Relaxed structures from a DFT study of interstitial Co in HfO2 (P21/c)

They can include metastable forms and reference structures, such as a clean host or a free molecule. Learned potentials proposed many of the starting structures, and made any amorphous part.

A periodic cell (CoHf48O96, charge +2, net moment 1 μB), relaxed in HSE06:
145
Lattice="-4.2489 10.3633 -5.2169 4.2489 10.3633 5.2169 11.0918 -5.1816 -5.2374" pbc="T T T"
Hf 7.746 5.399 -8.935
O 6.181 6.518 -7.963
O 6.665 3.853 -7.742
O 6.658 9.036 -7.749
O 8.481 0.871 -7.047
O 3.364 6.038 -7.031
O 8.49 6.058 -7.041
O 8.477 11.237 -7.048
Hf 5.092 4.968 -6.769
Hf 5.084 10.151 -6.765
Hf 7.298 2.377 -6.327
Hf 2.193 7.551 -6.316
Hf 7.306 7.564 -6.335
O 3.918 8.632 -6.051
O 9.013 -1.72 -6.03
O 3.921 3.456 -6.035
O 9.033 3.453 -6.041
O -1.206 8.637 -6.024
O 9.027 8.647 -6.043
O 10.847 -3.922 -5.365
O 10.854 1.259 -5.354
O 5.744 6.436 -5.359
O 5.748 11.625 -5.355
O 10.853 11.618 -5.352
O 5.734 1.257 -5.34
O 0.625 6.434 -5.326
O 10.826 6.453 -5.299
O 0.617 11.606 -5.317
O 6.232 9.115 -5.154
O 6.223 3.925 -5.123
O 1.11 9.104 -5.098
O 8.068 12.108 -4.453
O 8.035 1.725 -4.428
O 2.943 6.901 -4.434
O 8.026 6.923 -4.417
O -2.178 12.089 -4.419
O 2.921 12.069 -4.371
Hf 9.735 2.79 -4.153
Hf 4.677 7.957 -4.189
Hf 9.786 13.186 -4.166
Hf 9.764 -2.369 -4.147
Hf 4.659 2.804 -4.137
Hf -0.468 7.981 -4.135
Hf 9.735 8.008 -4.148
Hf -0.463 13.169 -4.139
Hf 4.648 13.164 -4.142
Hf 6.923 10.589 -3.769
Hf 6.865 0.213 -3.694
Hf 11.988 0.214 -3.719
Hf 1.771 5.409 -3.701
Hf 6.874 5.386 -3.715
Hf 1.759 10.539 -3.696
Hf 11.977 10.581 -3.706
Hf 6.872 15.757 -3.698
Hf 11.763 5.406 -3.572
O 8.623 9.54 -3.452
O 8.593 -0.856 -3.432
O 3.476 4.31 -3.417
O 8.609 4.328 -3.422
O -1.619 9.504 -3.409
O 3.518 9.483 -3.427
O 3.48 14.671 -3.415
O 8.599 14.677 -3.442
O 5.337 11.681 -2.764
O 5.292 1.329 -2.721
O 10.426 1.349 -2.746
O 0.189 6.51 -2.718
O 5.306 6.505 -2.738
O 10.324 6.56 -2.671
O 0.238 11.701 -2.692
O 10.417 11.713 -2.739
O 5.299 16.872 -2.714
O 5.881 8.984 -2.575
O 5.776 -1.337 -2.5
O 5.788 3.832 -2.507
O 0.675 3.853 -2.508
O 10.868 3.863 -2.482
O 0.684 9.025 -2.482
O 10.9 9.039 -2.508
O 0.666 14.217 -2.501
O 5.779 14.196 -2.501
O 2.484 0.859 -1.817
O 7.606 0.868 -1.805
O 7.583 6.005 -1.794
O 2.522 6.092 -1.817
O 12.687 6.062 -1.819
O 7.597 11.217 -1.824
O 2.496 16.406 -1.806
Hf 4.442 10.139 -1.674
O 2.538 11.173 -1.708
Hf 4.211 -0.217 -1.528
Hf -0.906 4.954 -1.525
Hf 4.228 4.963 -1.54
Hf 9.282 4.956 -1.478
Hf -0.904 10.152 -1.516
Hf 9.332 10.158 -1.532
Hf -0.907 15.342 -1.529
Hf 4.218 15.331 -1.528
Hf 1.333 2.383 -1.091
Hf 6.42 2.359 -1.08
Hf 11.558 2.381 -1.104
Hf 1.291 7.526 -1.095
Hf 6.47 7.536 -1.098
Hf 11.529 7.588 -1.057
Hf 1.278 12.798 -1.09
Hf 6.471 12.754 -1.093
Hf 1.328 17.921 -1.087
O 13.285 3.476 -0.876
O 8.138 3.437 -0.794
O 3.048 3.463 -0.81
O 8.18 8.622 -0.83
O 3.031 8.736 -0.795
O 3.03 13.806 -0.8
O 9.973 6.429 -0.092
O 4.861 6.45 -0.117
O 4.862 11.597 -0.139
Co 2.557 10.363 -0.005
O 0.24 3.93 0.101
O 5.353 3.927 0.106
O 10.458 3.92 0.108
O 0.252 9.129 0.13
O 5.379 9.092 0.053
O 10.461 9.109 0.113
O 0.252 14.276 0.109
O 5.352 14.286 0.108
O 0.248 19.484 0.091
O 2.084 6.92 0.791
O 7.179 6.898 0.797
O 12.288 6.912 0.805
O 2.083 11.991 0.786
O 7.173 12.092 0.795
O 2.066 17.263 0.801
Hf 3.836 7.929 1.081
Hf 8.899 7.98 1.089
Hf 3.823 13.2 1.086
Hf 6.021 5.385 1.52
Hf 6.017 10.575 1.507
O 2.576 9.553 1.699
O 2.618 4.321 1.797
O 7.715 9.487 1.795
O 2.591 14.634 1.808
O 4.447 6.509 2.492
O 4.43 11.702 2.473
O 4.875 9.025 2.683
Hf 3.355 10.188 3.687

A periodic cell (CoHf48O96, charge +1, net moment 2 μB), relaxed in HSE06:
145
Lattice="-4.2489 10.3633 -5.2169 4.2489 10.3633 5.2169 11.0918 -5.1816 -5.2374" pbc="T T T"
Hf 7.734 5.394 -8.93
O 6.171 6.518 -7.957
O 6.651 3.845 -7.73
O 6.66 9.026 -7.738
O 8.492 11.216 -7.05
O 8.474 0.866 -7.041
O 8.465 6.037 -7.028
O 3.371 6.061 -7.037
Hf 5.088 4.969 -6.757
Hf 5.09 10.144 -6.772
Hf 7.294 2.373 -6.317
Hf 2.201 7.566 -6.311
Hf 7.301 7.556 -6.321
O 9.032 -1.723 -6.045
O 9.02 3.437 -6.046
O 3.906 3.465 -6.037
O -1.202 8.637 -6.029
O 9.033 8.626 -6.037
O 3.911 8.651 -6.03
O 10.858 -3.924 -5.352
O 10.853 1.249 -5.358
O 5.772 11.633 -5.378
O 5.727 1.258 -5.335
O 0.629 6.44 -5.341
O 5.73 6.44 -5.345
O 10.777 6.396 -5.293
O 0.644 11.618 -5.315
O 10.856 11.606 -5.348
O 6.213 3.924 -5.119
O 1.102 9.105 -5.11
O 6.215 9.12 -5.123
O 8.039 1.722 -4.426
O 2.932 6.907 -4.422
O 8.011 6.926 -4.41
O -2.175 12.079 -4.414
O 2.99 12.059 -4.443
O 8.038 12.1 -4.434
Hf 4.812 13.177 -4.279
Hf 9.776 -2.374 -4.154
Hf 9.762 2.798 -4.158
Hf 4.646 2.805 -4.144
Hf -0.47 7.979 -4.139
Hf 4.652 7.99 -4.145
Hf 9.718 7.987 -4.109
Hf -0.459 13.157 -4.128
Hf 9.77 13.17 -4.149
Hf 6.872 0.216 -3.702
Hf 11.992 0.205 -3.73
Hf 1.761 5.396 -3.702
Hf 6.862 5.391 -3.709
Hf 11.976 5.368 -3.689
Hf 1.732 10.543 -3.694
Hf 6.876 10.58 -3.708
Hf 11.981 10.583 -3.698
Hf 6.894 15.783 -3.709
O 8.603 4.333 -3.451
O 3.511 14.691 -3.469
O 8.597 -0.866 -3.43
O 3.476 4.311 -3.42
O -1.641 9.484 -3.413
O 3.466 9.495 -3.407
O 8.579 9.51 -3.42
O 8.606 14.69 -3.442
O 10.437 1.329 -2.755
O 5.306 1.34 -2.72
O 0.192 6.511 -2.731
O 5.302 6.518 -2.729
O 10.416 6.523 -2.717
O 0.163 11.683 -2.685
O 5.283 11.713 -2.748
O 10.411 11.7 -2.733
O 5.306 16.885 -2.724
Co 2.99 12.954 -2.617
O 5.787 -1.33 -2.503
O 0.673 3.841 -2.513
O 5.789 3.848 -2.504
O 10.904 3.84 -2.537
O 0.673 9.023 -2.509
O 5.786 9.032 -2.509
O 10.883 9.034 -2.499
O 0.696 14.194 -2.485
O 5.817 14.224 -2.548
O 2.503 0.87 -1.814
O 7.623 0.875 -1.817
O 2.499 6.044 -1.811
O 7.613 6.049 -1.818
O 12.717 6.03 -1.803
O 2.469 11.218 -1.765
O 7.598 11.235 -1.819
O 2.513 16.413 -1.827
Hf 9.344 4.994 -1.565
Hf 4.218 -0.215 -1.531
Hf -0.893 4.965 -1.532
Hf 4.217 4.964 -1.531
Hf -0.915 10.125 -1.524
Hf 4.232 10.121 -1.518
Hf 9.328 10.157 -1.523
Hf -0.897 15.327 -1.526
Hf 4.247 15.365 -1.54
Hf 1.333 2.376 -1.089
Hf 6.445 2.379 -1.103
Hf 11.602 2.376 -1.145
Hf 1.324 7.551 -1.09
Hf 6.444 7.555 -1.1
Hf 11.558 7.565 -1.095
Hf 6.439 12.751 -1.105
Hf 1.328 17.918 -1.089
Hf 1.167 12.731 -0.953
O 8.19 3.459 -0.852
O 13.309 3.437 -0.844
O 3.058 3.452 -0.803
O 3.046 8.638 -0.807
O 8.158 8.644 -0.818
O 2.988 13.849 -0.79
O 4.874 6.437 -0.117
O 9.983 6.45 -0.116
O 4.856 11.626 -0.133
O 10.543 3.967 0.039
O 0.252 3.923 0.102
O 5.372 3.919 0.117
O 0.245 9.095 0.1
O 5.354 9.108 0.101
O 10.466 9.113 0.105
O 0.207 14.275 0.145
O 5.335 14.29 0.082
O 0.249 19.468 0.112
O 2.071 6.9 0.801
O 7.182 6.907 0.79
O 12.3 6.926 0.792
O 2.038 12.085 0.835
O 7.171 12.092 0.787
O 2.068 17.257 0.796
Hf 3.784 7.989 1.084
Hf 8.904 7.993 1.074
Hf 3.783 13.165 1.087
Hf 5.996 5.424 1.502
Hf 6.011 10.58 1.514
O 2.63 4.309 1.803
O 2.615 9.495 1.802
O 7.729 9.501 1.795
O 2.605 14.669 1.801
O 4.442 6.513 2.493
O 4.439 11.696 2.488
O 4.926 9.026 2.713
Hf 3.366 10.153 3.693

A periodic cell (CoHf48O96, net moment 1 μB), relaxed in HSE06:
145
Lattice="-4.2489 10.3633 -5.2169 4.2489 10.3633 5.2169 11.0918 -5.1816 -5.2374" pbc="T T T"
Hf 7.751 5.386 -8.941
O 6.174 6.51 -7.934
O 6.656 3.836 -7.74
O 6.644 9.026 -7.726
O 8.497 6.063 -7.065
O 8.443 0.793 -7.032
O 3.368 6.054 -7.028
O 8.469 11.231 -7.037
Hf 5.082 10.16 -6.762
Hf 5.093 4.976 -6.748
Hf 7.299 2.334 -6.349
Hf 2.193 7.567 -6.314
Hf 7.274 7.557 -6.3
O 9.129 3.28 -6.192
O 9.036 -1.744 -6.043
O 3.923 3.459 -6.033
O -1.197 8.636 -6.034
O 9.01 8.629 -6.038
O 3.903 8.662 -6.033
Co 8.301 4.885 -5.374
O 10.945 6.49 -5.364
O 5.735 11.627 -5.351
O 10.849 -3.933 -5.341
O 5.729 1.246 -5.346
O 10.862 1.24 -5.344
O 0.626 6.446 -5.338
O 5.677 6.466 -5.3
O 0.628 11.627 -5.342
O 10.846 11.623 -5.349
O 6.235 3.941 -5.119
O 1.11 9.118 -5.13
O 6.22 9.111 -5.117
O 8.048 1.725 -4.452
O 8.057 6.848 -4.435
O 2.914 6.931 -4.408
O -2.184 12.09 -4.41
O 2.94 12.095 -4.429
O 8.042 12.089 -4.437
Hf 9.774 2.813 -4.192
Hf 9.772 7.974 -4.163
Hf 9.762 13.168 -4.155
Hf 9.766 -2.378 -4.146
Hf 4.643 2.806 -4.146
Hf -0.458 7.995 -4.135
Hf 4.636 8.011 -4.137
Hf -0.462 13.174 -4.129
Hf 4.656 13.18 -4.145
Hf 6.874 0.223 -3.716
Hf 11.984 0.217 -3.714
Hf 1.758 5.405 -3.7
Hf 11.993 5.406 -3.733
Hf 1.769 10.582 -3.717
Hf 6.875 10.583 -3.707
Hf 11.992 10.568 -3.722
Hf 6.879 15.761 -3.706
Hf 6.744 5.42 -3.579
O 8.594 -0.863 -3.436
O 3.487 4.332 -3.421
O 8.49 4.257 -3.4
O -1.599 9.528 -3.443
O 3.494 9.531 -3.429
O 8.583 9.474 -3.43
O 3.481 14.681 -3.415
O 8.594 14.678 -3.422
O 10.418 1.349 -2.751
O 10.406 6.502 -2.753
O 5.311 1.347 -2.736
O 0.178 6.511 -2.723
O 5.233 6.571 -2.667
O 0.223 11.717 -2.737
O 5.312 11.711 -2.732
O 10.414 11.688 -2.746
O 5.313 16.886 -2.734
O 5.792 -1.328 -2.516
O 0.68 3.844 -2.497
O 5.748 3.862 -2.476
O 10.878 3.862 -2.54
O 0.737 9.008 -2.535
O 5.794 9.048 -2.499
O 10.895 9.009 -2.527
O 0.673 14.224 -2.492
O 5.796 14.217 -2.512
O 2.503 0.871 -1.803
O 7.617 0.884 -1.828
O 2.477 6.034 -1.797
O 12.721 6.048 -1.83
O 7.597 6.08 -1.789
O 2.508 11.236 -1.813
O 7.624 11.238 -1.823
O 2.502 16.41 -1.796
Hf 4.222 -0.214 -1.532
Hf -0.892 4.961 -1.525
Hf 4.182 4.972 -1.493
Hf 9.329 4.973 -1.545
Hf 9.333 10.136 -1.545
Hf -0.793 10.186 -1.544
Hf 4.22 10.158 -1.527
Hf -0.902 15.33 -1.518
Hf 4.234 15.342 -1.531
Hf 1.318 2.371 -1.08
Hf 6.441 2.38 -1.09
Hf 11.545 2.384 -1.115
Hf 1.325 7.562 -1.092
Hf 6.419 7.588 -1.057
Hf 11.557 7.555 -1.107
Hf 6.447 12.744 -1.1
Hf 1.366 12.765 -1.092
Hf 1.327 17.922 -1.083
O 3.035 3.455 -0.8
O 8.148 3.482 -0.806
O 13.266 3.464 -0.826
O 3.069 8.627 -0.819
O 8.151 8.654 -0.802
O 3.077 13.836 -0.802
O 4.869 6.435 -0.087
O 9.984 6.439 -0.134
O 4.888 11.624 -0.119
O 0.24 3.917 0.117
O 5.346 3.928 0.121
O 10.469 3.933 0.085
O 0.31 9.095 0.092
O 5.354 9.114 0.119
O 10.475 9.104 0.09
O 0.239 14.299 0.107
O 5.378 14.298 0.103
O 0.239 19.467 0.108
O 2.074 6.899 0.807
O 7.177 6.919 0.818
O 12.295 6.904 0.79
O 2.109 12.089 0.809
O 7.184 12.094 0.8
O 2.06 17.28 0.818
Hf 3.781 7.986 1.09
Hf 8.906 7.994 1.076
Hf 3.809 13.174 1.086
Hf 6.006 5.401 1.532
Hf 6.011 10.581 1.526
O 2.614 4.315 1.808
O 2.616 9.497 1.803
O 7.733 9.505 1.796
O 2.626 14.679 1.793
O 4.438 6.521 2.509
O 4.446 11.697 2.501
O 4.924 9.032 2.721
Hf 3.351 10.148 3.69

A periodic cell (CoHf48O96, charge +1, net moment 2 μB), relaxed in HSE06:
145
Lattice="-4.2489 10.3633 -5.2169 4.2489 10.3633 5.2169 11.0918 -5.1816 -5.2374" pbc="T T T"
Hf 7.648 5.376 -8.885
O 6.146 6.519 -7.944
O 6.619 3.851 -7.713
O 6.653 9.027 -7.728
O 8.495 0.89 -7.055
O 8.48 6.052 -7.051
O 3.358 6.058 -7.034
O 8.475 11.239 -7.037
Hf 5.085 10.146 -6.75
Hf 5.063 4.965 -6.736
Hf 7.304 2.373 -6.321
Hf 2.197 7.555 -6.315
Hf 7.312 7.559 -6.315
O 9.02 -1.714 -6.032
O 3.893 3.467 -6.027
O 9.001 3.48 -5.99
O 9.024 8.647 -6.039
O 3.897 8.654 -6.021
O -1.254 8.778 -5.944
O 5.746 1.258 -5.365
O 10.857 6.439 -5.369
O 10.857 11.631 -5.351
O 0.62 11.653 -5.398
O 10.859 -3.926 -5.343
O 10.851 1.256 -5.344
O 0.62 6.449 -5.336
O 5.737 6.438 -5.339
O 5.729 11.618 -5.339
O 6.209 3.923 -5.115
O 1.077 9.132 -5.11
O 6.216 9.101 -5.119
Co -0.803 10.547 -4.509
O 8.057 1.71 -4.442
O 2.933 6.896 -4.43
O 8.054 6.893 -4.436
O -2.168 12.055 -4.403
O 2.937 12.082 -4.437
O 8.037 12.082 -4.432
Hf 9.762 -2.373 -4.152
Hf 4.651 2.802 -4.157
Hf 9.765 7.99 -4.153
Hf 9.766 2.805 -4.133
Hf -0.442 7.907 -4.117
Hf 4.662 7.973 -4.146
Hf 4.657 13.175 -4.139
Hf 9.744 13.162 -4.147
Hf -0.446 13.267 -4.133
Hf 6.899 0.211 -3.739
Hf 11.971 0.221 -3.708
Hf 1.776 5.382 -3.697
Hf 6.877 5.392 -3.708
Hf 11.991 5.398 -3.712
Hf 1.823 10.572 -3.69
Hf 6.866 10.575 -3.709
Hf 11.986 10.574 -3.715
Hf 6.874 15.761 -3.711
O 8.601 -0.873 -3.425
O 3.476 4.294 -3.41
O 8.583 4.299 -3.412
O 3.483 9.469 -3.4
O 8.59 9.494 -3.437
O 3.465 14.664 -3.406
O 8.584 14.677 -3.42
O -1.767 9.332 -3.303
O 5.33 1.325 -2.779
O 0.154 11.668 -2.804
O 10.414 1.332 -2.73
O 0.206 6.485 -2.713
O 5.307 6.509 -2.733
O 10.422 6.515 -2.747
O 5.295 11.693 -2.728
O 10.427 11.698 -2.748
O 5.304 16.873 -2.736
O 5.808 -1.356 -2.543
O 0.678 3.84 -2.497
O 5.785 3.84 -2.506
O 10.899 3.849 -2.509
O 0.647 9.01 -2.485
O 5.786 9.027 -2.507
O 10.902 9.03 -2.523
O 0.671 14.213 -2.499
O 5.782 14.21 -2.508
O 2.536 0.924 -1.871
O 7.616 0.87 -1.831
O 2.517 6.062 -1.818
O 7.617 6.054 -1.828
O 12.733 6.058 -1.83
O 2.493 11.237 -1.814
O 7.615 11.238 -1.831
O 2.535 16.477 -1.834
Hf 4.264 -0.205 -1.671
Hf 9.332 10.149 -1.552
Hf -0.894 4.962 -1.518
Hf 4.229 4.975 -1.532
Hf 9.335 4.97 -1.541
Hf -0.904 10.119 -1.481
Hf 4.229 10.14 -1.517
Hf -0.899 15.346 -1.511
Hf 4.22 15.332 -1.538
Hf 1.323 2.377 -1.102
Hf 6.463 2.383 -1.114
Hf 11.546 2.377 -1.099
Hf 1.335 7.549 -1.077
Hf 6.445 7.556 -1.104
Hf 11.557 7.56 -1.112
Hf 1.331 12.747 -1.084
Hf 6.434 12.733 -1.101
Hf 1.328 17.94 -1.079
O 3.028 3.492 -0.782
O 8.159 3.468 -0.808
O 13.26 3.464 -0.818
O 8.163 8.641 -0.83
O 3.035 8.654 -0.795
O 3.028 13.845 -0.798
O 9.992 6.441 -0.136
O 4.874 6.451 -0.118
O 4.864 11.622 -0.117
O 0.247 3.918 0.116
O 10.463 3.928 0.101
O 5.364 3.95 0.105
O 0.235 9.104 0.125
O 5.351 9.108 0.102
O 10.474 9.109 0.078
O 0.241 14.292 0.108
O 5.348 14.291 0.104
O 0.217 19.467 0.127
O 2.071 6.898 0.806
O 7.202 6.888 0.765
O 12.296 6.902 0.782
O 2.068 12.086 0.793
O 7.191 12.063 0.767
O 2.098 17.218 0.762
Hf 8.919 7.969 1.043
Hf 3.786 7.988 1.086
Hf 3.783 13.176 1.084
Hf 6.023 5.426 1.518
Hf 5.991 10.588 1.505
O 2.603 4.328 1.818
O 2.611 9.493 1.81
O 7.704 9.454 1.772
O 2.609 14.664 1.82
O 4.448 6.521 2.499
O 4.436 11.699 2.496
O 4.922 9.04 2.723
Hf 3.347 10.145 3.698

A periodic cell (CoHf48O96, charge -1), relaxed in HSE06:
145
Lattice="-4.2489 10.3633 -5.2169 4.2489 10.3633 5.2169 11.0918 -5.1816 -5.2374" pbc="T T T"
Hf 7.68 5.399 -8.921
O 6.143 6.53 -7.951
O 6.631 3.849 -7.724
O 6.658 9.034 -7.736
O 3.372 6.011 -7.061
O 8.484 0.882 -7.046
O 8.47 6.048 -7.035
O 8.464 11.239 -7.028
Hf 5.076 4.959 -6.751
Hf 5.084 10.139 -6.757
Hf 2.206 7.544 -6.351
Hf 7.301 2.378 -6.311
Hf 7.306 7.557 -6.318
O -1.105 8.437 -6.202
O 9.029 -1.714 -6.055
O 3.973 8.587 -6.077
O 3.912 3.451 -6.032
O 9.008 3.476 -6.017
O 9.031 8.641 -6.041
O 10.845 -3.919 -5.364
O 10.84 1.267 -5.351
O 0.657 6.409 -5.352
O 5.735 1.252 -5.34
O 5.76 6.419 -5.345
O 10.843 6.434 -5.319
O 0.558 11.636 -5.301
O 5.731 11.611 -5.342
O 10.84 11.619 -5.346
O 1.332 9.015 -5.185
O 6.216 3.914 -5.107
O 6.233 9.106 -5.118
O 2.983 6.846 -4.457
O 8.04 1.723 -4.425
O 8.049 6.91 -4.42
Co -0.859 10.703 -4.367
O 2.904 12.071 -4.428
O 8.039 12.087 -4.427
O -2.245 12.184 -4.351
Hf 9.763 -2.363 -4.159
Hf 4.647 7.983 -4.154
Hf -0.401 8.083 -4.232
Hf 9.762 13.165 -4.156
Hf 4.65 2.798 -4.131
Hf 9.755 2.811 -4.143
Hf 9.773 7.993 -4.146
Hf 4.624 13.147 -4.146
Hf -0.453 13.258 -4.1
Hf 6.857 0.208 -3.699
Hf 11.97 0.231 -3.71
Hf 1.759 5.41 -3.713
Hf 6.871 5.397 -3.706
Hf 11.979 5.399 -3.704
Hf 1.681 10.527 -3.697
Hf 6.868 10.573 -3.706
Hf 12.01 10.609 -3.727
Hf 6.871 15.751 -3.718
O 8.599 -0.854 -3.444
O 3.473 4.292 -3.407
O 8.591 4.321 -3.422
O -1.757 9.399 -3.358
O 3.468 9.453 -3.415
O 8.596 9.502 -3.434
O 3.483 14.676 -3.44
O 8.595 14.671 -3.446
O 5.307 1.335 -2.711
O 10.412 1.343 -2.735
O 0.216 6.535 -2.736
O 5.31 6.516 -2.733
O 10.413 6.52 -2.726
O 5.299 11.689 -2.736
O 10.424 11.702 -2.737
O 5.301 16.863 -2.749
O 5.802 -1.353 -2.556
O 0.193 11.784 -2.64
O 0.676 3.848 -2.5
O 5.79 3.846 -2.5
O 10.894 3.852 -2.506
O 5.795 9.028 -2.511
O 10.905 9.031 -2.521
O 5.784 14.198 -2.512
O 0.672 14.251 -2.494
O 0.682 9.03 -2.447
O 2.49 0.901 -1.846
O 7.613 0.854 -1.812
O 7.607 6.046 -1.806
O 12.724 6.048 -1.819
O 2.516 6.062 -1.821
O 2.493 11.226 -1.805
O 7.616 11.23 -1.821
O 2.469 16.34 -1.802
Hf 4.181 -0.249 -1.501
Hf -0.887 4.986 -1.54
Hf 4.224 4.969 -1.538
Hf 9.324 4.966 -1.53
Hf -0.891 10.149 -1.501
Hf 4.198 10.142 -1.549
Hf 9.339 10.147 -1.545
Hf -0.899 15.347 -1.51
Hf 4.228 15.326 -1.534
Hf 1.322 2.392 -1.099
Hf 6.431 2.356 -1.079
Hf 11.542 2.38 -1.095
Hf 1.322 7.548 -1.093
Hf 6.436 7.565 -1.095
Hf 11.553 7.564 -1.105
Hf 1.334 12.746 -1.075
Hf 6.437 12.734 -1.098
Hf 1.34 17.902 -1.102
O 8.15 3.439 -0.832
O 3.041 3.481 -0.789
O 13.262 3.461 -0.828
O 3.038 8.639 -0.801
O 8.165 8.636 -0.828
O 3.066 13.804 -0.819
O 4.868 6.443 -0.121
O 9.988 6.436 -0.13
O 4.871 11.615 -0.125
O 0.237 3.945 0.106
O 5.365 3.941 0.104
O 10.448 3.916 0.098
O 0.228 9.11 0.127
O 5.348 9.103 0.095
O 10.472 9.11 0.079
O 0.248 14.297 0.114
O 5.362 14.275 0.107
O 0.229 19.468 0.098
O 2.06 6.909 0.808
O 7.177 6.915 0.802
O 12.293 6.912 0.785
O 2.064 12.091 0.813
O 7.183 12.083 0.782
O 2.073 17.289 0.78
Hf 3.785 7.993 1.078
Hf 8.9 7.999 1.075
Hf 3.793 13.167 1.078
Hf 6.016 5.405 1.517
Hf 6.007 10.58 1.505
O 2.607 4.366 1.818
O 2.609 9.496 1.803
O 7.716 9.504 1.765
O 2.626 14.689 1.789
O 4.439 6.532 2.495
O 4.427 11.702 2.487
O 4.925 9.037 2.713
Hf 3.358 10.145 3.688

A periodic cell (CoHf48O96, charge -1), relaxed in HSE06:
145
Lattice="-4.2489 10.3633 -5.2169 4.2489 10.3633 5.2169 11.0918 -5.1816 -5.2374" pbc="T T T"
Hf 7.678 5.4 -8.915
O 6.141 6.531 -7.945
O 6.629 3.85 -7.718
O 6.656 9.034 -7.73
O 3.37 6.012 -7.055
O 8.482 0.882 -7.04
O 8.468 6.049 -7.029
O 8.462 11.24 -7.022
Hf 5.082 10.14 -6.751
Hf 5.074 4.96 -6.744
Hf 7.299 2.378 -6.305
Hf 2.204 7.545 -6.344
Hf 7.304 7.558 -6.311
O -1.107 8.438 -6.196
O 3.971 8.588 -6.071
O 9.027 -1.714 -6.049
O 3.909 3.452 -6.025
O 9.006 3.477 -6.011
O 9.029 8.642 -6.035
O 10.843 -3.918 -5.358
O 5.733 1.252 -5.334
O 10.838 1.268 -5.345
O 0.655 6.409 -5.346
O 5.757 6.42 -5.339
O 10.841 6.435 -5.313
O 0.556 11.636 -5.294
O 5.729 11.611 -5.336
O 10.838 11.62 -5.34
O 1.33 9.015 -5.178
O 6.214 3.915 -5.1
O 6.231 9.107 -5.112
O 2.98 6.847 -4.451
O 8.037 1.724 -4.419
O 8.047 6.91 -4.414
Co -0.861 10.703 -4.361
O 2.902 12.072 -4.422
O 8.037 12.088 -4.421
O -2.248 12.185 -4.345
Hf 9.76 -2.362 -4.153
Hf -0.404 8.084 -4.226
Hf 9.76 13.166 -4.15
Hf 4.647 2.799 -4.125
Hf 9.752 2.812 -4.137
Hf 4.644 7.983 -4.148
Hf 9.771 7.993 -4.14
Hf 4.622 13.148 -4.14
Hf -0.456 13.259 -4.094
Hf 6.855 0.209 -3.692
Hf 11.968 0.232 -3.704
Hf 1.757 5.411 -3.707
Hf 6.869 5.398 -3.7
Hf 11.977 5.4 -3.698
Hf 1.679 10.528 -3.691
Hf 6.866 10.574 -3.7
Hf 12.008 10.61 -3.721
Hf 6.869 15.752 -3.712
O 8.597 -0.853 -3.438
O 3.47 4.293 -3.401
O 8.589 4.322 -3.416
O -1.759 9.4 -3.352
O 3.465 9.454 -3.409
O 8.594 9.503 -3.428
O 3.481 14.676 -3.434
O 8.592 14.672 -3.44
O 5.305 1.336 -2.705
O 10.41 1.344 -2.729
O 0.214 6.536 -2.73
O 5.308 6.517 -2.727
O 10.411 6.521 -2.72
O 5.297 11.689 -2.73
O 10.421 11.703 -2.731
O 5.298 16.864 -2.742
O 0.191 11.785 -2.634
O 5.8 -1.352 -2.55
O 0.674 3.849 -2.494
O 5.788 3.846 -2.493
O 10.891 3.853 -2.5
O 5.793 9.029 -2.505
O 10.903 9.032 -2.515
O 5.782 14.198 -2.506
O 0.67 14.251 -2.488
O 0.68 9.031 -2.441
O 2.488 0.902 -1.84
O 7.611 0.855 -1.806
O 7.604 6.046 -1.8
O 12.722 6.049 -1.813
O 2.514 6.063 -1.815
O 2.491 11.227 -1.799
O 7.613 11.231 -1.815
O 2.467 16.34 -1.796
Hf 4.178 -0.249 -1.495
Hf -0.889 4.987 -1.534
Hf 4.222 4.97 -1.532
Hf 9.322 4.967 -1.523
Hf -0.893 10.149 -1.495
Hf 4.196 10.142 -1.543
Hf 9.337 10.148 -1.539
Hf -0.901 15.347 -1.503
Hf 4.226 15.326 -1.528
Hf 1.319 2.392 -1.093
Hf 6.429 2.357 -1.073
Hf 11.54 2.381 -1.089
Hf 1.32 7.549 -1.087
Hf 6.434 7.566 -1.089
Hf 11.551 7.564 -1.099
Hf 1.332 12.747 -1.069
Hf 6.435 12.734 -1.092
Hf 1.338 17.903 -1.096
O 8.148 3.44 -0.826
O 3.038 3.481 -0.783
O 13.26 3.461 -0.821
O 3.036 8.64 -0.795
O 8.162 8.637 -0.822
O 3.064 13.805 -0.813
O 4.866 6.444 -0.114
O 9.986 6.437 -0.124
O 4.869 11.615 -0.119
O 0.235 3.946 0.112
O 5.362 3.942 0.11
O 10.446 3.917 0.104
O 0.226 9.111 0.133
O 5.346 9.104 0.101
O 10.47 9.111 0.085
O 0.245 14.297 0.12
O 5.36 14.276 0.113
O 0.227 19.469 0.104
O 2.058 6.91 0.814
O 7.175 6.916 0.808
O 12.29 6.913 0.791
O 2.062 12.091 0.819
O 7.181 12.084 0.788
O 2.071 17.289 0.786
Hf 3.783 7.993 1.084
Hf 8.898 8 1.081
Hf 3.791 13.168 1.084
Hf 6.014 5.405 1.523
Hf 6.004 10.581 1.511
O 2.605 4.367 1.824
O 2.607 9.497 1.809
O 7.714 9.505 1.771
O 2.624 14.69 1.795
O 4.437 6.533 2.501
O 4.424 11.703 2.493
O 4.923 9.038 2.719
Hf 3.355 10.146 3.694
